Relaxed structures from a DFT study of Fe on Ir's site at the intrinsic stacking fault on (111) in Ir (Fm-3m)

They can include metastable forms and reference structures, such as a clean host or a free molecule. Learned potentials proposed many of the starting structures, and made any amorphous part.

A guest at one site (FeIr131, net moment 3.5 μB), relaxed in r2SCAN:
132
Lattice="8.1569 -4.7094 0 0 9.4187 0 0 0 24.4309" pbc="T T T"
Ir 6.798 -2.351 -0.002
Ir 0.005 0.003 0.003
Ir 2.719 0.008 0.006
Ir 5.433 0.003 0.003
Ir 8.154 -0.003 -0.002
Ir 1.367 2.351 0.006
Ir 4.071 2.351 0.006
Ir 6.796 2.358 -0.002
Ir 2.719 4.703 0.003
Ir 5.441 4.707 -0.002
Ir 1.363 7.063 -0.002
Ir 4.075 7.063 -0.002
Ir 5.438 -3.14 2.215
Ir 1.37 -0.768 2.215
Ir 4.068 -0.768 2.215
Ir 6.797 -0.785 2.215
Ir 0.02 1.57 2.215
Fe 2.719 1.57 2.215
Ir 5.418 1.57 2.215
Ir 1.369 3.907 2.215
Ir 4.068 3.907 2.215
Ir 6.797 3.924 2.215
Ir 0 6.279 2.215
Ir 2.719 6.279 2.215
Ir 2.719 -1.564 4.427
Ir 5.441 -1.568 4.432
Ir 1.367 0.789 4.424
Ir 4.071 0.789 4.424
Ir 6.797 0.781 4.432
Ir 0.005 3.137 4.427
Ir 2.719 3.131 4.424
Ir 5.433 3.137 4.427
Ir 8.154 3.142 4.432
Ir 1.363 5.496 4.432
Ir 4.075 5.496 4.432
Ir 6.798 5.491 4.432
Ir 4.08 -2.351 6.655
Ir 6.8 -2.358 6.655
Ir 2.719 0.002 6.655
Ir 5.44 -0.001 6.663
Ir 1.361 2.354 6.655
Ir 4.077 2.354 6.655
Ir 6.794 2.352 6.655
Ir 0.004 4.708 6.655
Ir 2.719 4.712 6.663
Ir 5.434 4.708 6.655
Ir 8.154 4.708 6.663
Ir 1.358 7.068 6.655
Ir 5.438 -3.14 8.872
Ir 1.36 -0.785 8.874
Ir 4.078 -0.785 8.874
Ir 6.795 -0.784 8.866
Ir 0 1.57 8.874
Ir 2.719 1.57 8.867
Ir 5.438 1.57 8.874
Ir 1.359 3.924 8.874
Ir 4.079 3.924 8.874
Ir 6.8 3.926 8.866
Ir 0 6.279 8.872
Ir 2.719 6.277 8.866
Ir 6.797 -3.925 11.086
Ir 2.719 -1.57 11.085
Ir 5.438 -1.57 11.086
Ir 1.36 0.785 11.086
Ir 4.078 0.785 11.086
Ir 6.798 0.785 11.086
Ir 0 3.14 11.085
Ir 2.719 3.139 11.086
Ir 5.438 3.14 11.085
Ir 1.359 5.494 11.086
Ir 4.078 5.494 11.086
Ir 0 7.849 11.086
Ir 5.438 -3.14 13.331
Ir 1.359 -0.785 13.333
Ir 4.079 -0.785 13.333
Ir 6.797 -0.785 13.334
Ir 0 1.569 13.333
Ir 2.719 1.57 13.332
Ir 5.438 1.569 13.333
Ir 1.36 3.925 13.333
Ir 4.078 3.925 13.333
Ir 6.798 3.925 13.334
Ir 0 6.279 13.331
Ir 2.719 6.278 13.334
Ir 6.797 -3.925 15.549
Ir 2.719 -1.571 15.548
Ir 5.439 -1.57 15.549
Ir 1.36 0.785 15.546
Ir 4.078 0.785 15.546
Ir 6.798 0.784 15.549
Ir -0.001 3.14 15.548
Ir 2.719 3.139 15.546
Ir 5.439 3.14 15.548
Ir 1.36 5.495 15.549
Ir 4.078 5.495 15.549
Ir -0.001 7.849 15.549
Ir 4.078 -2.355 17.763
Ir 6.797 -2.354 17.763
Ir -0.001 0 17.765
Ir 2.719 0 17.763
Ir 5.438 0 17.765
Ir 1.36 2.354 17.763
Ir 4.078 2.354 17.763
Ir 6.797 2.355 17.763
Ir 0 4.709 17.763
Ir 2.719 4.71 17.765
Ir 5.438 4.709 17.763
Ir 1.36 7.064 17.763
Ir 5.438 -3.14 19.988
Ir 1.359 -0.785 19.986
Ir 4.079 -0.785 19.986
Ir 6.799 -0.786 19.994
Ir 0 1.569 19.986
Ir 2.719 1.57 19.993
Ir 5.438 1.569 19.986
Ir 1.36 3.925 19.986
Ir 4.078 3.925 19.986
Ir 6.795 3.923 19.994
Ir 0 6.279 19.988
Ir 2.719 6.282 19.994
Ir 6.8 -3.921 22.21
Ir 5.434 -1.569 22.21
Ir 8.154 -1.568 22.202
Ir 1.362 0.786 22.21
Ir 4.076 0.786 22.21
Ir 6.794 0.788 22.21
Ir 2.719 3.137 22.21
Ir 5.441 3.141 22.202
Ir 1.358 5.49 22.21
Ir 4.08 5.49 22.21
Ir 2.719 7.845 22.202
Ir 0.004 7.85 22.21

A guest at one site (FeIr131, net moment 3.8 μB), relaxed in r2SCAN:
132
Lattice="8.1569 -4.7094 0 0 9.4187 0 0 0 24.4309" pbc="T T T"
Ir 5.438 -3.139 2.217
Ir 1.359 -0.785 2.217
Ir 4.081 -0.786 2.219
Ir 6.797 -0.785 2.217
Ir 0 1.57 2.217
Ir 2.719 1.57 2.217
Ir 5.438 1.57 2.217
Ir 1.359 3.927 2.219
Ir 4.079 3.924 2.217
Ir 6.795 3.923 2.219
Ir 0 6.279 2.217
Ir 2.719 6.279 2.217
Ir 6.798 -3.925 4.436
Ir 2.719 -1.569 4.436
Ir 5.44 -1.571 4.444
Ir 1.359 0.785 4.442
Ir 4.077 0.784 4.436
Ir 6.797 0.785 4.437
Ir 0.001 3.139 4.436
Ir 2.718 3.139 4.436
Ir 5.435 3.138 4.444
Ir 1.359 5.497 4.444
Ir 4.078 5.494 4.437
Ir 0 7.85 4.436
Ir 6.79 -2.351 6.654
Ir 0.002 0.001 6.667
Ir 2.717 0.001 6.667
Ir 5.436 0.002 6.665
Ir 8.156 -0.003 6.665
Ir 1.359 2.353 6.667
Ir 4.085 2.359 6.654
Ir 6.8 2.355 6.665
Ir 2.72 4.707 6.665
Ir 5.44 4.712 6.665
Ir 1.359 7.056 6.654
Ir 4.075 7.064 6.665
Ir 5.441 -3.137 8.881
Ir 1.359 -0.774 8.894
Ir 4.069 -0.779 8.883
Ir 6.796 -0.789 8.881
Ir 0.01 1.564 8.894
Ir 2.709 1.564 8.894
Ir 5.435 1.573 8.881
Ir 1.359 3.914 8.883
Ir 4.079 3.92 8.881
Ir 6.807 3.93 8.883
Ir 0.004 6.281 8.881
Ir 2.715 6.281 8.881
Ir 6.811 -3.929 11.089
Ir 2.716 -1.555 11.089
Ir 5.436 -1.569 11.09
Fe 1.359 0.785 11.112
Ir 4.064 0.78 11.089
Ir 6.797 0.785 11.089
Ir 0.011 3.13 11.089
Ir 2.708 3.13 11.089
Ir 5.439 3.14 11.09
Ir 1.359 5.493 11.09
Ir 4.078 5.494 11.089
Ir 0.003 7.864 11.089
Ir 5.44 -3.14 13.329
Ir 1.359 -0.786 13.307
Ir 4.075 -0.783 13.327
Ir 6.799 -0.787 13.329
Ir -0.001 1.57 13.307
Ir 2.72 1.57 13.307
Ir 5.435 1.57 13.329
Ir 1.359 3.92 13.327
Ir 4.077 3.922 13.329
Ir 6.801 3.927 13.327
Ir 0.001 6.281 13.329
Ir 2.718 6.281 13.329
Ir 2.72 -1.567 15.543
Ir 5.439 -1.571 15.544
Ir 1.359 0.785 15.526
Ir 4.077 0.783 15.543
Ir 6.797 0.785 15.543
Ir 0.003 3.139 15.543
Ir 2.716 3.139 15.543
Ir 5.437 3.139 15.544
Ir 8.156 3.142 15.543
Ir 1.359 5.496 15.544
Ir 4.078 5.494 15.543
Ir 6.799 5.492 15.543
Ir 4.078 -2.354 17.758
Ir 6.798 -2.355 17.761
Ir 0.002 0.001 17.757
Ir 2.717 0.001 17.757
Ir 5.437 0 17.758
Ir 1.359 2.353 17.757
Ir 4.078 2.354 17.761
Ir 6.798 2.355 17.758
Ir 0 4.709 17.758
Ir 2.719 4.709 17.758
Ir 5.439 4.709 17.758
Ir 1.359 7.065 17.761
Ir 5.437 -3.139 19.983
Ir 1.359 -0.784 19.985
Ir 4.078 -0.785 19.983
Ir 6.797 -0.785 19.983
Ir 0.001 1.569 19.985
Ir 2.718 1.569 19.985
Ir 5.438 1.57 19.983
Ir 1.359 3.924 19.983
Ir 4.079 3.925 19.983
Ir 6.798 3.925 19.983
Ir 0 6.278 19.983
Ir 2.719 6.278 19.983
Ir 6.797 -3.925 22.205
Ir 2.719 -1.57 22.205
Ir 5.437 -1.569 22.206
Ir 1.359 0.785 22.205
Ir 4.079 0.785 22.205
Ir 6.797 0.785 22.204
Ir 0 3.14 22.205
Ir 2.719 3.14 22.205
Ir 5.439 3.14 22.206
Ir 1.359 5.493 22.206
Ir 4.078 5.494 22.204
Ir 0 7.849 22.205
Ir 4.078 -2.355 24.427
Ir 6.797 -2.355 24.427
Ir 0.001 0.001 24.425
Ir 2.718 0.001 24.425
Ir 5.438 0 24.427
Ir 1.359 2.354 24.425
Ir 4.078 2.355 24.427
Ir 6.797 2.355 24.427
Ir 0 4.709 24.427
Ir 2.719 4.709 24.427
Ir 5.438 4.709 24.427
Ir 1.359 7.064 24.427

A guest at one site (FeIr131, net moment 3.7 μB), relaxed in r2SCAN:
132
Lattice="8.1569 -4.7094 0 0 9.4187 0 0 0 24.4309" pbc="T T T"
Ir 5.438 -3.14 2.217
Ir 1.359 -0.785 2.215
Ir 4.079 -0.785 2.215
Ir 6.8 -0.787 2.223
Ir -0.001 1.569 2.215
Ir 2.719 1.57 2.22
Ir 5.438 1.569 2.215
Ir 1.36 3.925 2.215
Ir 4.078 3.925 2.215
Ir 6.794 3.923 2.223
Ir 0 6.279 2.217
Ir 2.719 6.283 2.223
Ir 6.8 -3.922 4.439
Ir 5.434 -1.569 4.439
Ir 8.154 -1.568 4.432
Ir 1.362 0.786 4.438
Ir 4.076 0.786 4.438
Ir 6.795 0.787 4.439
Ir 2.719 3.137 4.438
Ir 5.44 3.141 4.432
Ir 1.359 5.491 4.439
Ir 4.079 5.491 4.439
Ir 2.719 7.846 4.432
Ir 0.004 7.85 4.439
Ir 6.797 -2.352 6.664
Ir 0.005 0.003 6.668
Ir 2.719 0.005 6.667
Ir 5.433 0.003 6.668
Ir 8.154 -0.001 6.664
Ir 1.364 2.352 6.667
Ir 4.074 2.352 6.667
Ir 6.798 2.358 6.664
Ir 2.719 4.703 6.668
Ir 5.441 4.708 6.664
Ir 1.362 7.062 6.664
Ir 4.076 7.062 6.664
Ir 5.438 -3.14 8.875
Ir 1.372 -0.765 8.876
Ir 4.065 -0.765 8.876
Ir 6.798 -0.785 8.876
Ir 0.024 1.571 8.876
Fe 2.719 1.57 8.886
Ir 5.414 1.571 8.876
Ir 1.37 3.903 8.876
Ir 4.067 3.903 8.876
Ir 6.797 3.924 8.876
Ir 0 6.279 8.875
Ir 2.719 6.279 8.876
Ir 2.719 -1.565 11.081
Ir 5.439 -1.568 11.085
Ir 1.367 0.789 11.074
Ir 4.071 0.789 11.074
Ir 6.796 0.783 11.085
Ir 0.004 3.137 11.081
Ir 2.719 3.131 11.074
Ir 5.434 3.137 11.081
Ir 8.155 3.142 11.085
Ir 1.362 5.495 11.085
Ir 4.076 5.495 11.085
Ir 6.798 5.492 11.085
Ir 5.438 -3.14 13.331
Ir 8.156 -3.139 13.329
Ir 4.078 -0.786 13.329
Ir 6.796 -0.784 13.333
Ir 2.719 1.57 13.314
Ir 5.439 1.57 13.329
Ir 1.358 3.925 13.329
Ir 4.079 3.925 13.329
Ir 6.799 3.925 13.333
Ir 0 6.279 13.331
Ir 2.719 6.278 13.333
Ir 1.36 8.633 13.329
Ir 6.798 -3.923 15.544
Ir 2.719 -1.57 15.548
Ir 5.437 -1.57 15.544
Ir 1.361 0.786 15.542
Ir 4.077 0.786 15.542
Ir 6.797 0.786 15.544
Ir 0 3.14 15.548
Ir 2.719 3.138 15.542
Ir 5.438 3.14 15.548
Ir 1.359 5.493 15.544
Ir 4.079 5.493 15.544
Ir 0.001 7.849 15.544
Ir 4.078 -2.354 17.76
Ir 6.798 -2.355 17.76
Ir 0 0 17.759
Ir 2.719 0.001 17.761
Ir 5.438 0 17.759
Ir 1.361 2.354 17.761
Ir 4.077 2.354 17.761
Ir 6.796 2.355 17.76
Ir 0.001 4.708 17.76
Ir 2.719 4.709 17.759
Ir 5.437 4.708 17.76
Ir 1.36 7.065 17.76
Ir 5.438 -3.14 19.984
Ir 1.359 -0.786 19.985
Ir 4.078 -0.786 19.985
Ir 6.796 -0.784 19.986
Ir -0.001 1.57 19.985
Ir 2.719 1.57 19.987
Ir 5.438 1.57 19.985
Ir 1.359 3.925 19.985
Ir 4.079 3.925 19.985
Ir 6.798 3.925 19.986
Ir 0 6.279 19.984
Ir 2.719 6.278 19.986
Ir 6.798 -3.924 22.207
Ir 2.719 -1.57 22.207
Ir 5.438 -1.57 22.207
Ir 1.36 0.785 22.204
Ir 4.078 0.785 22.204
Ir 6.797 0.785 22.207
Ir 0 3.14 22.207
Ir 2.719 3.139 22.204
Ir 5.438 3.14 22.207
Ir 1.36 5.494 22.207
Ir 4.078 5.494 22.207
Ir 0 7.849 22.207
Ir 4.078 -2.355 24.427
Ir 6.797 -2.354 24.427
Ir -0.001 0 24.428
Ir 2.719 0 24.427
Ir 5.439 0 24.428
Ir 1.36 2.354 24.427
Ir 4.078 2.354 24.427
Ir 6.798 2.355 24.427
Ir 0 4.709 24.427
Ir 2.719 4.71 24.428
Ir 5.438 4.709 24.427
Ir 1.36 7.064 24.427

A guest at one site (FeIr131, net moment 3.3 μB), relaxed in r2SCAN:
132
Lattice="8.1569 -4.7094 0 0 9.4187 0 0 0 24.4309" pbc="T T T"
Ir 4.081 -2.356 0.002
Ir 0 0 0
Ir 4.076 2.353 0.002
Ir 0 4.712 0.002
Ir 5.435 -3.138 2.212
Ir 1.357 -0.784 2.218
Ir 4.076 -0.782 2.219
Ir 6.796 -0.789 2.219
Ir 0 1.567 2.218
Ir 2.721 1.571 2.212
Ir 5.442 1.57 2.219
Ir 1.361 3.921 2.219
Ir 4.081 3.928 2.219
Ir 6.8 3.926 2.218
Ir 0 6.276 2.212
Ir 2.715 6.28 2.219
Ir 6.805 -3.929 4.446
Ir 2.714 -1.567 4.442
Ir 5.435 -1.573 4.438
Ir 1.352 0.781 4.446
Ir 4.078 0.789 4.438
Ir 6.801 0.784 4.438
Ir 0 3.134 4.442
Ir 2.722 3.137 4.438
Ir 5.442 3.142 4.442
Ir 1.355 5.493 4.438
Ir 4.079 5.498 4.438
Ir 0 7.858 4.446
Ir 4.078 -2.354 6.659
Ir 6.806 -2.372 6.659
Fe 0 0 6.655
Ir 2.7 0.001 6.659
Ir 5.438 0 6.659
Ir 1.35 2.338 6.659
Ir 4.079 2.355 6.659
Ir 6.807 2.371 6.659
Ir 0 4.708 6.659
Ir 2.719 4.709 6.659
Ir 5.457 4.71 6.659
Ir 1.349 7.08 6.659
Ir 5.442 -3.142 8.865
Ir 1.348 -0.778 8.862
Ir 4.077 -0.788 8.87
Ir 6.801 -0.785 8.87
Ir 0 1.557 8.862
Ir 2.715 1.567 8.865
Ir 5.436 1.573 8.87
Ir 1.356 3.925 8.87
Ir 4.08 3.921 8.87
Ir 6.808 3.931 8.862
Ir 0 6.284 8.865
Ir 2.721 6.282 8.87
Ir 6.797 -3.924 11.087
Ir 2.719 -1.57 11.092
Ir 5.44 -1.57 11.083
Ir 1.36 0.785 11.087
Ir 4.077 0.783 11.083
Ir 6.797 0.787 11.083
Ir 0 3.139 11.092
Ir 2.716 3.139 11.083
Ir 5.438 3.14 11.092
Ir 1.36 5.497 11.083
Ir 4.08 5.492 11.083
Ir 0 7.849 11.087
Ir 5.436 -3.138 13.334
Ir 1.361 -0.786 13.331
Ir 4.077 -0.785 13.33
Ir 6.798 -0.786 13.33
Ir 0 1.572 13.331
Ir 2.721 1.571 13.334
Ir 5.439 1.571 13.33
Ir 1.358 3.923 13.33
Ir 4.08 3.924 13.33
Ir 6.796 3.924 13.331
Ir 0 6.277 13.334
Ir 2.718 6.281 13.33
Ir 6.798 -3.925 15.546
Ir 2.72 -1.57 15.547
Ir 5.439 -1.57 15.545
Ir 1.359 0.785 15.546
Ir 4.078 0.784 15.545
Ir 6.797 0.786 15.545
Ir 0 3.14 15.547
Ir 2.718 3.14 15.545
Ir 5.437 3.139 15.547
Ir 1.36 5.495 15.545
Ir 4.079 5.494 15.545
Ir 0 7.85 15.546
Ir 4.078 -2.354 17.763
Ir 6.797 -2.355 17.762
Ir 0 0 17.762
Ir 2.719 0 17.762
Ir 5.438 0 17.761
Ir 1.36 2.354 17.762
Ir 4.079 2.355 17.763
Ir 6.798 2.355 17.762
Ir 0 4.709 17.763
Ir 2.719 4.709 17.761
Ir 5.438 4.71 17.762
Ir 1.359 7.064 17.762
Ir 5.438 -3.139 19.987
Ir 1.359 -0.785 19.985
Ir 4.079 -0.785 19.988
Ir 6.797 -0.784 19.988
Ir 0 1.569 19.985
Ir 2.719 1.57 19.987
Ir 5.438 1.57 19.988
Ir 1.359 3.925 19.988
Ir 4.078 3.924 19.988
Ir 6.798 3.925 19.985
Ir 0 6.279 19.987
Ir 2.719 6.279 19.988
Ir 6.798 -3.925 22.207
Ir 2.719 -1.57 22.208
Ir 5.437 -1.57 22.208
Ir 1.359 0.784 22.207
Ir 4.079 0.785 22.208
Ir 6.798 0.784 22.208
Ir 0 3.14 22.208
Ir 2.72 3.14 22.208
Ir 5.437 3.139 22.208
Ir 1.359 5.494 22.208
Ir 4.078 5.495 22.208
Ir 0 7.85 22.207
Ir 6.798 -2.354 24.426
Ir 2.719 0 24.426
Ir 5.438 0 24.428
Ir 1.359 2.355 24.426
Ir 6.797 2.355 24.426
Ir 2.719 4.709 24.428
Ir 5.438 4.709 24.426
Ir 1.36 7.064 24.426

A guest at one site (FeIr131, net moment 3.5 μB), relaxed in r2SCAN:
132
Lattice="8.1569 -4.7094 0 0 9.4187 0 0 0 24.4309" pbc="T T T"
Ir 5.443 -3.142 2.207
Ir 1.351 -0.78 2.204
Ir 4.078 -0.789 2.212
Ir 6.801 -0.784 2.212
Ir 0 1.56 2.204
Ir 2.714 1.567 2.207
Ir 5.435 1.573 2.212
Ir 1.355 3.926 2.212
Ir 4.079 3.92 2.212
Ir 6.805 3.929 2.204
Ir 0 6.285 2.207
Ir 2.722 6.282 2.212
Ir 6.799 -3.926 4.431
Ir 2.722 -1.572 4.439
Ir 5.442 -1.571 4.431
Ir 1.358 0.784 4.431
Ir 4.075 0.782 4.431
Ir 6.796 0.789 4.431
Ir 0 3.143 4.439
Ir 2.715 3.139 4.431
Ir 5.435 3.138 4.439
Ir 1.361 5.498 4.431
Ir 4.081 5.491 4.431
Ir 0 7.851 4.431
Ir 4.075 -2.353 6.651
Ir 6.797 -2.355 6.659
Ir 0 0 6.653
Ir 2.719 0 6.659
Ir 5.438 0 6.657
Ir 1.36 2.355 6.659
Ir 4.082 2.357 6.651
Ir 6.797 2.354 6.659
Ir 0 4.706 6.651
Ir 2.719 4.709 6.657
Ir 5.438 4.71 6.659
Ir 1.359 7.064 6.659
Ir 5.437 -3.139 8.871
Ir 1.359 -0.785 8.872
Ir 4.079 -0.785 8.872
Ir 6.798 -0.784 8.872
Ir 0 1.569 8.872
Ir 2.72 1.571 8.871
Ir 5.437 1.57 8.872
Ir 1.359 3.925 8.872
Ir 4.078 3.924 8.872
Ir 6.798 3.925 8.872
Ir 0 6.278 8.871
Ir 2.72 6.279 8.872
Ir 6.798 -3.925 11.089
Ir 2.718 -1.569 11.086
Ir 5.438 -1.57 11.086
Ir 1.359 0.785 11.089
Ir 4.078 0.785 11.086
Ir 6.797 0.785 11.086
Ir 0 3.139 11.086
Ir 2.719 3.14 11.086
Ir 5.439 3.14 11.086
Ir 1.36 5.494 11.086
Ir 4.078 5.494 11.086
Ir 0 7.849 11.089
Ir 5.439 -3.14 13.335
Ir 1.359 -0.785 13.333
Ir 4.078 -0.785 13.335
Ir 6.797 -0.785 13.335
Ir 0 1.57 13.333
Ir 2.718 1.569 13.335
Ir 5.438 1.57 13.335
Ir 1.36 3.924 13.335
Ir 4.078 3.925 13.335
Ir 6.798 3.925 13.333
Ir 0 6.28 13.335
Ir 2.719 6.279 13.335
Ir 6.798 -3.925 15.549
Ir 5.437 -1.57 15.549
Ir 1.359 0.785 15.549
Ir 4.079 0.785 15.549
Ir 6.798 0.784 15.549
Ir 2.72 3.14 15.549
Ir 1.359 5.494 15.549
Ir 4.078 5.495 15.549
Ir 0 7.85 15.549
Ir 2.72 -1.571 15.55
Ir 0 3.141 15.55
Ir 5.437 3.139 15.55
Ir 4.082 -2.357 17.77
Ir 6.797 -2.354 17.762
Ir 0 0 17.768
Ir 2.719 0 17.762
Ir 5.438 0 17.764
Ir 1.359 2.355 17.762
Ir 4.075 2.353 17.77
Ir 6.797 2.355 17.762
Ir 0 4.713 17.77
Ir 2.719 4.709 17.764
Ir 5.438 4.709 17.762
Ir 1.36 7.064 17.762
Ir 5.435 -3.138 19.983
Ir 1.358 -0.784 19.99
Ir 4.075 -0.782 19.99
Ir 6.796 -0.789 19.99
Ir 0 1.568 19.99
Ir 2.722 1.572 19.983
Ir 5.442 1.571 19.99
Ir 1.361 3.92 19.99
Ir 4.081 3.928 19.99
Ir 6.799 3.926 19.99
Ir 0 6.275 19.983
Ir 2.715 6.28 19.99
Ir 6.805 -3.929 22.217
Ir 2.714 -1.567 22.215
Ir 5.435 -1.573 22.209
Ir 1.351 0.78 22.217
Ir 4.078 0.789 22.209
Ir 6.801 0.784 22.209
Ir 0 3.134 22.215
Ir 2.722 3.137 22.209
Ir 5.443 3.142 22.215
Ir 1.355 5.493 22.209
Ir 4.079 5.498 22.209
Ir 0 7.858 22.217
Ir 4.078 -2.355 24.426
Ir 6.807 -2.372 24.426
Fe 0 0 24.426
Ir 2.699 0 24.426
Ir 5.438 0 24.426
Ir 1.35 2.338 24.426
Ir 4.078 2.355 24.426
Ir 6.807 2.372 24.426
Ir 0 4.709 24.426
Ir 2.719 4.709 24.426
Ir 5.458 4.709 24.426
Ir 1.35 7.081 24.426
